Relaxed structures from a DFT study of F on O's site in a stack of amorphous Al2O3 between W(110) electrodes with 6.2 more O per nm²

They can include metastable forms and reference structures, such as a clean host or a free molecule. Learned potentials proposed many of the starting structures, and made any amorphous part.

A periodic cell (Al66FO112W80), relaxed in r2SCAN:
259
Lattice="10.3903 0 0 -0.9665 10.9352 0 0.2203 -0.4904 27.9733" pbc="T T T"
W 5.21 6.972 0.039
W 5.042 9.619 0.015
W 3.152 2.243 0.129
W 0.531 2.863 0.061
W 5.664 4.181 0.081
W 2.662 7.66 0.069
W 6.546 8.006 2.148
W 8.959 10.072 2.135
W 4.613 0.485 2.203
W 1.967 1.173 2.23
W 9.661 1.885 2.183
W 7.043 2.535 2.215
W 4.349 3.237 2.238
W 1.692 3.942 2.193
W 9.426 4.62 2.165
W 6.78 5.265 2.192
W 1.456 6.663 2.195
W 9.211 7.342 2.166
W 1.224 9.392 2.174
W 6.285 10.726 2.154
W 4.115 5.96 2.251
W 3.878 8.695 2.254
W 0.732 0.149 4.428
W 8.477 0.831 4.432
W 0.493 2.888 4.449
W 8.219 3.576 4.447
W 0.244 5.619 4.428
W 7.987 6.297 4.415
W 0.001 8.362 4.418
W 7.74 9.036 4.395
W 5.082 9.715 4.435
W 5.806 1.515 4.456
W 3.153 2.188 4.461
W 5.581 4.245 4.471
W 2.913 4.93 4.463
W 5.333 6.967 4.453
W 2.658 7.67 4.462
W 2.417 10.402 4.474
W 9.204 7.322 6.616
W 6.522 7.999 6.623
W 6.289 10.763 6.633
W 4.612 0.49 6.735
W 9.669 1.874 6.695
W 7.044 2.546 6.692
W 4.351 3.21 6.706
W 1.675 3.901 6.677
W 9.439 4.603 6.7
W 6.782 5.264 6.747
W 4.115 5.954 6.72
W 1.463 6.62 6.664
W 3.857 8.687 6.699
W 1.236 9.393 6.708
W 8.957 10.091 6.655
W 1.948 1.162 6.751
W -0.059 8.286 8.732
W 7.786 9.08 8.713
W 5.253 9.72 8.799
W 8.431 0.954 8.895
W 5.732 1.534 8.923
W 3.136 2.198 8.857
W 5.6 4.139 8.902
W 2.825 4.852 8.871
W 0.145 5.688 8.935
W 7.984 6.424 8.89
W 5.349 7.111 8.896
W 2.58 7.646 8.928
W 0.724 0.197 9.007
W 0.482 2.852 9.016
W 8.223 3.669 8.997
W 2.406 10.272 9.087
O 9.295 9.426 10.147
O 4.422 5.171 10.187
O 1.826 6.048 10.177
O 6.744 0.424 10.27
O 2.119 3.41 10.343
O 10.022 1.336 10.438
O -0.302 4.16 10.418
O 6.75 6.591 10.445
O 4.188 1.154 10.465
O 1.038 10.713 10.536
O 7.024 3.847 10.569
O 2.697 8.819 10.855
Al 4.413 8.305 11.002
Al 1.06 4.203 11.715
Al 1.234 9.469 11.802
Al 8.683 9.534 11.778
Al 6.851 -0.084 11.935
Al 4.284 5.238 11.915
O 8.566 -0.106 12.12
Al 4.031 1.019 12.243
Al 6.853 6.825 12.227
O 8.266 7.932 12.209
Al 9.709 1.472 12.251
O 4.961 6.866 12.26
O 5.292 9.233 12.267
Al 7.212 3.894 12.383
O 5.359 4.063 12.565
O 0.767 7.898 12.556
O 8.298 2.473 12.657
O 0.778 2.611 12.654
O 2.717 5.156 12.671
O 7.96 5.509 12.71
O -0.338 10.191 12.677
O 0.327 5.48 12.755
Al 9.46 6.696 12.805
O 2.312 10.447 12.914
O 5.683 0.762 12.99
Al 1.785 6.592 13.183
O 3.48 2.377 13.263
Al 5.002 8.184 13.723
O 3.219 7.936 13.825
Al 1.886 2.375 14.026
Al 4.947 3.272 14.147
O 9.652 0.945 14.154
O 6.479 7.292 14.18
Al 0.541 -0.214 14.334
O 6.85 3.542 14.271
Al 2.453 9.415 14.343
Al 8.275 2.074 14.461
O 9.317 7.344 14.527
Al 5.636 0.345 14.8
O 5.248 9.549 14.933
O 1.747 0.881 14.971
O 1.564 6.458 15.053
O 0.781 9.275 15.113
O 4.954 1.905 15.312
O 1.551 3.591 15.295
O 4.208 4.519 15.309
O 9.048 3.421 15.412
Al 7.765 7.383 15.373
O 7.196 1.07 15.495
Al 7.623 4.426 15.604
Al 2.514 5.042 15.563
Al 0.287 7.576 15.606
O 3.003 10.42 15.677
Al 2.29 -0.203 16.323
Al 0.101 3.512 16.386
O 8.032 5.947 16.35
O 7.47 8.701 16.547
Al 5.724 9.128 16.606
Al 6.157 2.085 16.686
O 6.461 3.829 16.713
Al 4.782 4.276 17.08
O -0.299 10.449 17.101
O 0.249 5.062 17.23
O -0.5 7.705 17.198
O 4.453 8.036 17.203
O 2.927 5.258 17.304
O 0.006 2.267 17.507
F 2.689 0.906 17.639
O 4.608 2.604 17.668
Al 8.934 9.146 17.777
O 5.287 10.259 17.913
Al 9.163 6.064 17.951
O 7.109 1.744 18.123
Al 3.95 6.651 18.107
O 5.332 5.6 18.196
Al 10.38 0.773 18.255
O 2.163 8.762 18.303
O 8.048 10.54 18.452
Al 1.506 5.265 18.594
Al 3.801 9.413 18.581
O 8.29 4.59 18.738
Al 3.864 1.535 18.759
Al 7.464 0.239 18.969
O 7.915 7.021 19.073
Al 7.752 2.972 19.248
Al 6.724 5.394 19.307
O 0.246 6.406 19.283
Al 0.935 8.108 19.379
O 2.884 6.271 19.473
O 4.276 0.033 19.603
O -0.371 9.247 19.631
O 0.907 1.042 19.787
O 6.173 3.642 19.817
O 0.991 4.067 19.801
O 4.498 8.352 19.885
O 3.351 2.613 20.006
O 8.527 1.624 20.061
Al 1.61 2.554 20.419
O 6.122 10.564 20.647
Al -0.157 5.221 20.845
Al 3.308 7.337 20.808
Al 7.908 7.219 20.874
Al -0.111 10.536 20.876
Al 4.888 3.256 21.015
O 6.527 6.063 20.981
O 1.712 8.084 21.027
Al 5.462 9.016 21.322
Al 4.024 0.14 21.432
O 9.048 4.079 21.413
Al 8.315 0.665 21.507
O 9.475 6.801 21.529
O 3.95 4.641 21.747
O 9.787 -0.276 21.876
O 2.264 0.182 21.868
O 4.846 1.667 21.898
O 7.173 8.514 21.858
O 1.191 5.606 21.973
O 3.954 9.695 22.128
O 1.676 2.79 22.173
O 4.433 7.26 22.191
O 6.176 3.821 22.357
Al 5.419 5.613 22.377
Al 0.708 7.346 22.368
Al 2.347 4.422 22.502
Al 7.93 3.54 22.563
O 7.592 1.767 22.664
Al 8.468 9.185 23.141
O -0.109 8.72 23.162
Al 5.902 2.061 23.317
Al 1.505 1.383 23.42
Al 3.622 8.483 23.525
O 2.188 7.271 23.666
O 5.897 5.896 24.061
O 7.563 10.468 24.148
O 0.002 2.186 24.201
O 2.584 4.573 24.233
O 5.7 0.522 24.256
O 3.082 1.675 24.266
O 8.034 3.851 24.31
O 5.29 8.682 24.349
O 0.924 -0.04 24.432
O 8.148 7.828 24.354
O 2.53 9.699 24.398
O 5.279 3.168 24.632
O -0.102 5.368 24.645
Al 0.775 9.294 24.759
Al 5.94 10.305 24.849
Al 4.059 0.34 24.919
Al 9.71 3.662 24.941
Al 1.579 6.077 24.921
Al 6.515 7.345 24.927
Al 3.54 3.278 25
Al 9.748 0.604 25.113
Al 6.49 4.514 25.227
Al 9.219 6.739 25.41
O 0.439 7.616 25.526
O 7.636 5.886 25.846
O 8.647 1.601 26.172
O 2.76 3.034 26.548
O 5.116 4.902 26.534
O 8.764 10.217 26.533
O 6.863 -0.329 26.611
O 2.178 5.765 26.586
O 6.325 7.959 26.632
O 1.026 9.717 26.612
O 4.255 0.517 26.654
O 10.197 3.611 26.669
W 8.346 2.958 27.841
W 0.237 7.87 27.764
W 8.627 0.375 27.871
W 3.2 4.486 27.935
W 8.195 5.788 27.903
W 8.105 8.45 27.916
W 0.865 -0.214 27.965
W 5.936 1.029 27.966
W 0.39 5.246 27.97
W 2.635 9.783 27.954

A periodic cell (Al66FO112W80, net moment 1 μB), relaxed in r2SCAN:
259
Lattice="10.3903 0 0 -0.9665 10.9352 0 0.2203 -0.4904 27.9733" pbc="T T T"
W 0.189 5.742 0.008
W 5.228 6.97 0.039
W 5.069 9.615 0.015
W 3.182 2.239 0.133
W 0.562 2.867 0.057
W 5.691 4.179 0.083
W 2.689 7.662 0.079
W 6.57 8.017 2.15
W 8.983 10.084 2.139
W 4.64 0.494 2.205
W 1.991 1.184 2.232
W 9.685 1.897 2.183
W 7.069 2.544 2.215
W 4.374 3.246 2.239
W 1.714 3.952 2.19
W 9.448 4.632 2.167
W 6.802 5.276 2.192
W 1.476 6.678 2.198
W 9.232 7.356 2.173
W 1.246 9.404 2.179
W 6.309 10.735 2.156
W 4.138 5.972 2.255
W 3.901 8.706 2.258
W 0.753 0.169 4.433
W 8.499 0.85 4.43
W 0.513 2.908 4.443
W 8.238 3.596 4.444
W 0.261 5.642 4.429
W 8.006 6.32 4.416
W 0.018 8.387 4.424
W 7.759 9.057 4.402
W 5.101 9.735 4.436
W 5.827 1.533 4.456
W 3.174 2.206 4.46
W 5.603 4.264 4.468
W 2.931 4.953 4.457
W 5.354 6.989 4.457
W 2.674 7.696 4.463
W 2.436 10.421 4.478
W 9.215 7.362 6.625
W 6.538 8.03 6.629
W 6.309 10.79 6.63
W 4.63 0.519 6.736
W 9.69 1.904 6.689
W 7.066 2.574 6.687
W 4.373 3.239 6.7
W 1.695 3.931 6.665
W 9.452 4.635 6.69
W 6.802 5.29 6.744
W 4.129 5.988 6.7
W 1.472 6.661 6.661
W 3.868 8.721 6.706
W 1.246 9.426 6.722
W 8.968 10.123 6.671
W 1.968 1.189 6.75
W 7.804 9.121 8.745
W 3.161 2.237 8.848
W 2.846 4.909 8.835
W -0.062 8.348 8.768
W 5.272 9.762 8.786
W 8.451 1.001 8.889
W 5.748 1.569 8.924
W 5.622 4.176 8.888
W 0.152 5.744 8.89
W 7.989 6.467 8.883
W 5.327 7.126 8.891
W 2.577 7.701 8.931
W 0.736 0.238 9.031
W 0.501 2.891 8.987
W 8.231 3.704 9.014
W 2.402 10.323 9.116
O 4.454 5.273 10.132
O 1.802 6.052 10.162
O 9.273 9.508 10.208
O 6.795 0.463 10.254
O 2.162 3.491 10.253
O -0.296 4.237 10.331
O 10.003 1.404 10.421
O 6.755 6.67 10.414
O 4.202 1.208 10.459
O 2.005 -0.157 10.563
O 7.058 3.872 10.585
O 2.681 8.9 10.834
Al 4.396 8.399 10.982
Al 1.13 4.415 11.621
Al 6.916 -0.001 11.93
Al 4.279 5.332 11.866
Al 1.233 9.588 11.901
Al 8.769 9.655 11.926
O 8.621 0.028 12.236
Al 6.863 6.909 12.203
O 4.933 6.965 12.163
O 8.259 8.036 12.208
O 5.325 9.318 12.206
Al 4.032 1.119 12.26
Al 9.772 1.646 12.252
O 0.814 2.813 12.433
Al 7.195 3.982 12.46
O 5.324 4.128 12.504
O 0.725 7.964 12.462
O 2.698 5.289 12.573
O 7.973 5.584 12.61
O 0.322 5.575 12.702
O 8.297 2.577 12.767
Al 9.451 6.771 12.791
O -0.265 10.314 12.819
O 5.732 0.877 12.931
O 2.397 10.522 12.921
Al 1.767 6.717 13.182
O 3.413 2.474 13.258
Al 4.994 8.22 13.643
O 3.219 8.034 13.793
Al 1.665 2.444 13.929
O 10.053 1.346 14.101
Al 4.872 3.415 14.119
O 6.429 7.245 14.072
O 6.709 3.765 14.338
Al 2.497 9.529 14.428
Al 8.466 2.06 14.515
O 9.269 7.301 14.526
Al 0.693 -0.178 14.639
Al 5.765 0.344 14.669
O 5.368 9.547 14.82
O 1.994 1.06 15.004
O 1.491 6.533 15.011
O 0.921 9.256 15.059
O 1.351 3.656 15.232
O 4.928 1.944 15.274
O 4.033 4.564 15.273
Al 7.686 7.259 15.299
O 7.231 1.109 15.416
Al 2.327 5.09 15.543
O 3.308 10.615 15.533
Al 0.241 7.726 15.571
O 8.876 3.343 15.669
Al 7.423 4.32 15.835
O 9.083 10.211 15.867
Al 3.406 1.206 16.044
O 7.909 5.883 16.371
Al 0.036 3.454 16.48
O 7.212 8.441 16.547
Al 5.573 9.011 16.5
Al 6.213 1.891 16.748
O 6.162 3.641 16.853
Al 4.474 4.242 17.065
O 4.33 7.983 17.1
O 9.772 7.769 17.17
Al 8.675 9.256 17.188
O 3.603 2.651 17.316
O 0.157 5.017 17.295
O 2.753 5.332 17.271
O 0.13 2.137 17.544
F 2.799 0.393 17.577
Al 9.084 6.082 17.933
O 5.305 10.112 17.882
Al 3.724 6.693 18.107
O 7.267 1.648 18.152
O 5.145 5.555 18.176
O 8.176 10.482 18.41
O 2.333 8.269 18.454
Al 3.869 1.396 18.639
O 8.179 4.516 18.616
Al 1.455 5.216 18.629
Al 3.784 9.318 18.606
Al 7.479 0.031 18.837
Al 10.073 1.067 18.755
O 7.831 6.879 19.108
Al 6.611 5.36 19.235
Al 7.765 2.959 19.297
O 0.206 6.361 19.332
Al 0.935 8.03 19.499
O 4.232 -0.123 19.637
O 2.912 6.026 19.587
O 6.141 3.529 19.793
O 0.984 4.002 19.845
O -0.141 9.294 19.83
O 0.999 1.049 19.935
O 4.564 8.271 19.904
O 8.81 1.637 20.002
O 3.465 2.491 19.975
Al 1.749 2.554 20.448
O 6.219 10.573 20.566
Al 3.357 7.207 20.801
Al -0.168 5.185 20.861
Al 7.869 7.111 20.881
Al 4.886 3.163 21.014
O 6.462 5.976 20.981
Al 0.018 10.521 21.007
O 1.784 7.946 21.119
O 8.95 4.055 21.285
Al 5.52 9.022 21.269
Al 4.077 0.075 21.446
Al 8.413 0.649 21.454
O 9.445 6.745 21.578
O 3.956 4.53 21.794
O 7.179 8.475 21.838
O 9.835 -0.292 21.913
O 4.895 1.591 21.92
O 2.359 0.157 22.01
O 1.13 5.513 22.064
O 4.058 9.658 22.142
O 1.756 2.75 22.205
O 4.39 7.149 22.249
O 6.185 3.755 22.369
Al 5.399 5.543 22.393
Al 0.715 7.282 22.41
Al 7.937 3.526 22.538
O 7.642 1.741 22.579
Al 2.36 4.388 22.55
Al 8.49 9.142 23.123
O -0.087 8.688 23.182
Al 5.947 2.027 23.311
Al 1.582 1.347 23.446
Al 3.654 8.417 23.506
O 2.178 7.24 23.73
O 5.931 5.844 24.068
O 0.052 2.16 24.209
O 7.6 10.427 24.161
O 5.76 0.498 24.268
O 3.135 1.654 24.317
O 8.075 3.819 24.285
O 2.615 4.547 24.28
O 8.158 7.789 24.345
O 5.314 8.635 24.368
O 2.582 9.662 24.403
O 0.973 -0.065 24.464
O 5.329 3.128 24.657
O -0.081 5.344 24.674
Al 0.819 9.261 24.754
Al 5.975 10.256 24.85
Al 4.114 0.305 24.919
Al 9.74 3.625 24.944
Al 1.604 6.033 24.944
Al 6.526 7.31 24.92
Al 3.59 3.254 25.031
Al 9.784 0.575 25.104
Al 6.525 4.478 25.225
Al 9.232 6.713 25.393
O 0.426 7.608 25.565
O 7.667 5.851 25.856
O 8.687 1.591 26.165
O 5.13 4.889 26.539
O 6.896 -0.342 26.614
O 2.771 3.029 26.573
O 2.19 5.76 26.616
O 6.356 7.938 26.638
O 1.061 9.695 26.628
O 8.793 10.207 26.55
O 4.289 0.507 26.661
O 10.213 3.611 26.68
W 8.371 2.951 27.838
W 0.253 7.874 27.754
W 8.653 0.376 27.871
W 3.23 4.489 27.948
W 8.221 5.791 27.906
W 8.126 8.447 27.923
W 0.897 -0.215 27.97
W 5.965 1.025 27.962
W 2.666 9.787 27.964

A periodic cell (Al66FO112W80), relaxed in HSE06:
259
Lattice="10.3903 0 0 -0.9665 10.9352 0 0.2203 -0.4904 27.9733" pbc="T T T"
W 0.639 0.256 0.001
W 0.163 5.709 0.005
W 5.043 9.601 0.021
W 3.167 2.227 0.144
W 0.542 2.851 0.066
W 5.674 4.171 0.096
W 5.216 6.959 0.053
W 2.661 7.638 0.078
W 8.966 10.068 2.138
W 4.625 0.479 2.207
W 1.978 1.167 2.233
W 9.669 1.882 2.187
W 7.059 2.533 2.217
W 4.355 3.232 2.243
W 1.699 3.937 2.196
W 9.437 4.623 2.169
W 6.788 5.259 2.2
W 1.463 6.659 2.198
W 9.216 7.34 2.177
W 6.552 8.005 2.158
W 1.233 9.387 2.18
W 6.291 10.719 2.159
W 4.121 5.957 2.254
W 3.883 8.689 2.259
W 0.744 0.147 4.429
W 8.494 0.831 4.427
W 0.506 2.892 4.444
W 8.226 3.582 4.448
W 0.254 5.626 4.434
W 8 6.304 4.421
W 0.008 8.367 4.424
W 7.748 9.04 4.405
W 5.092 9.719 4.438
W 5.818 1.517 4.456
W 3.165 2.189 4.46
W 5.593 4.251 4.471
W 2.922 4.936 4.464
W 5.344 6.973 4.464
W 2.665 7.678 4.469
W 2.426 10.402 4.481
W 9.218 7.346 6.629
W 6.539 8.011 6.631
W 6.31 10.769 6.629
W 4.631 0.5 6.732
W 9.688 1.883 6.682
W 7.061 2.556 6.675
W 4.368 3.225 6.7
W 1.69 3.919 6.668
W 9.448 4.619 6.698
W 6.798 5.277 6.75
W 4.123 5.971 6.716
W 1.471 6.641 6.668
W 3.863 8.7 6.715
W 1.248 9.408 6.721
W 8.97 10.101 6.666
W 1.969 1.173 6.75
W 7.829 9.096 8.744
W 3.159 2.219 8.827
W -0.047 8.328 8.771
W 5.287 9.74 8.779
W 8.464 0.993 8.886
W 5.755 1.551 8.898
W 5.62 4.159 8.891
W 2.841 4.883 8.859
W 0.164 5.728 8.897
W 7.989 6.473 8.899
W 5.355 7.125 8.894
W 2.581 7.686 8.95
W 0.744 0.209 9.036
W 0.489 2.859 8.987
W 8.236 3.656 8.981
W 2.406 10.296 9.122
O 6.807 0.461 10.222
O 4.437 5.203 10.163
O 1.773 5.947 10.242
O 9.309 9.492 10.212
O 2.135 3.437 10.252
O 10.054 4.203 10.317
O 4.227 1.17 10.421
O 10.046 1.375 10.432
O 6.761 6.624 10.439
O 2.021 -0.155 10.576
O 7.071 3.888 10.556
O 2.705 8.9 10.855
Al 4.43 8.401 10.977
Al 1.086 4.413 11.547
Al 6.955 -0.033 11.875
Al 4.314 5.365 11.884
Al 1.261 9.605 11.905
Al 8.818 9.653 11.922
O 8.645 0.002 12.214
Al 4.102 1.091 12.204
Al 6.895 6.906 12.209
O 4.969 6.989 12.2
O 8.293 8.041 12.229
O 5.334 9.324 12.233
Al 9.825 1.561 12.289
Al 7.291 3.994 12.367
O 0.829 2.794 12.485
O 5.442 4.242 12.544
O 0.764 7.992 12.52
O 8.387 2.587 12.703
O 2.792 5.298 12.717
O 0.376 5.589 12.697
O 8.03 5.599 12.651
Al 9.503 6.795 12.783
O 5.791 0.865 12.899
O -0.257 10.353 12.878
O 2.422 10.549 12.942
O 3.549 2.511 13.165
Al 1.81 6.719 13.18
Al 5.029 8.236 13.663
Al 1.877 2.569 13.848
O 3.255 8.07 13.846
Al 4.982 3.425 14.062
O 6.474 7.27 14.106
O 9.918 1.216 14.209
O 6.843 3.645 14.306
Al 2.493 9.547 14.432
Al 8.412 2.156 14.464
O 9.333 7.353 14.529
Al 5.833 0.329 14.628
Al 0.729 -0.069 14.768
O 2.065 1.171 14.95
O 5.417 9.563 14.857
O 1.572 6.562 15.039
O 0.895 9.309 15.088
O 4.969 1.941 15.182
O 1.478 3.729 15.166
O 4.146 4.506 15.304
Al 7.754 7.341 15.295
O 7.245 1.144 15.419
Al 2.471 5.132 15.499
O 8.961 3.422 15.606
Al 0.311 7.713 15.582
O 3.344 10.619 15.555
Al 7.529 4.417 15.738
Al 3.485 1.195 15.979
Al 0.128 3.56 16.369
O 7.948 5.963 16.367
O 7.389 8.651 16.458
O -0.761 10.574 16.535
Al 6.203 2.052 16.618
Al 5.681 9.104 16.558
O 6.278 3.781 16.764
Al 4.61 4.291 17.094
O -0.563 7.773 17.162
O 4.466 8.012 17.153
O 0.186 5.081 17.252
O 2.84 5.233 17.274
O 0.371 2.279 17.429
O 4.252 2.332 17.399
Al 8.8 9.241 17.4
F 2.696 0.519 17.522
O 5.329 10.188 17.935
Al 0.104 0.733 18.03
Al 9.101 6.082 17.959
O 7.012 1.696 18.108
Al 3.753 6.726 18.13
O 5.178 5.606 18.188
O 2.382 8.258 18.393
O 8.127 10.542 18.438
Al 1.443 5.223 18.621
Al 3.868 9.296 18.605
O 8.162 4.526 18.67
Al 3.658 1.34 18.767
Al 7.508 0.203 18.968
O 7.832 6.917 19.105
Al 7.625 2.95 19.264
Al 6.613 5.389 19.265
O 0.188 6.381 19.296
Al 0.952 8.028 19.428
O 4.192 -0.12 19.598
O 2.879 6.035 19.561
O -0.139 9.338 19.58
O 0.927 1.037 19.676
O 6.02 3.596 19.75
O 0.901 4.034 19.822
O 3.309 2.546 19.944
O 4.527 8.227 19.911
O 8.409 1.591 20.048
Al 1.562 2.535 20.394
O 6.122 10.484 20.629
Al 3.304 7.193 20.817
Al -0.113 10.563 20.819
Al -0.213 5.181 20.872
Al 7.849 7.119 20.897
Al 4.819 3.188 21.01
O 6.458 5.98 20.992
O 1.728 7.963 21.07
Al 5.46 8.945 21.327
Al 3.998 0.047 21.45
O 8.951 4.05 21.376
Al 8.284 0.609 21.501
O 9.438 6.763 21.538
O 9.779 -0.306 21.833
O 3.9 4.542 21.798
O 2.241 0.158 21.857
O 4.81 1.589 21.874
O 7.156 8.445 21.87
O 1.114 5.526 22.031
O 3.954 9.622 22.129
O 1.639 2.727 22.155
O 4.39 7.166 22.23
O 6.136 3.734 22.337
Al 5.377 5.529 22.403
Al 0.69 7.285 22.399
Al 2.29 4.355 22.536
Al 7.891 3.481 22.567
O 7.563 1.707 22.664
Al 8.461 9.127 23.144
O -0.126 8.659 23.19
Al 5.863 2.007 23.307
Al 1.488 1.33 23.424
Al 3.605 8.412 23.53
O 2.158 7.213 23.703
O 5.889 5.826 24.076
O 7.558 10.421 24.148
O -0.006 2.143 24.215
O 5.682 0.468 24.256
O 3.064 1.623 24.277
O 8.015 3.803 24.306
O 2.537 4.506 24.262
O 0.911 -0.09 24.434
O 8.131 7.782 24.369
O 5.276 8.626 24.36
O 2.517 9.651 24.398
O 5.253 3.12 24.635
O -0.131 5.324 24.683
Al 0.763 9.241 24.77
Al 4.047 0.289 24.934
Al 6.504 7.285 24.942
Al 5.93 10.251 24.853
Al 3.517 3.223 25.019
Al 9.68 3.609 24.969
Al 1.548 6.026 24.952
Al 9.743 0.561 25.125
Al 6.48 4.453 25.261
Al 9.199 6.702 25.437
O 0.421 7.576 25.562
O 7.609 5.852 25.862
O 8.653 1.576 26.18
O 6.863 -0.35 26.617
O 2.743 3 26.576
O 5.078 4.872 26.569
O 2.173 5.739 26.614
O 6.317 7.936 26.648
O 1.016 9.674 26.635
O 8.755 10.19 26.557
O 4.256 0.492 26.669
O 10.199 3.581 26.691
W 8.354 2.931 27.845
W 0.239 7.855 27.774
W 8.624 0.364 27.872
W 3.211 4.47 27.94
W 8.193 5.787 27.912
W 8.101 8.433 27.923
W 5.935 1.005 27.967
W 2.632 9.766 27.966
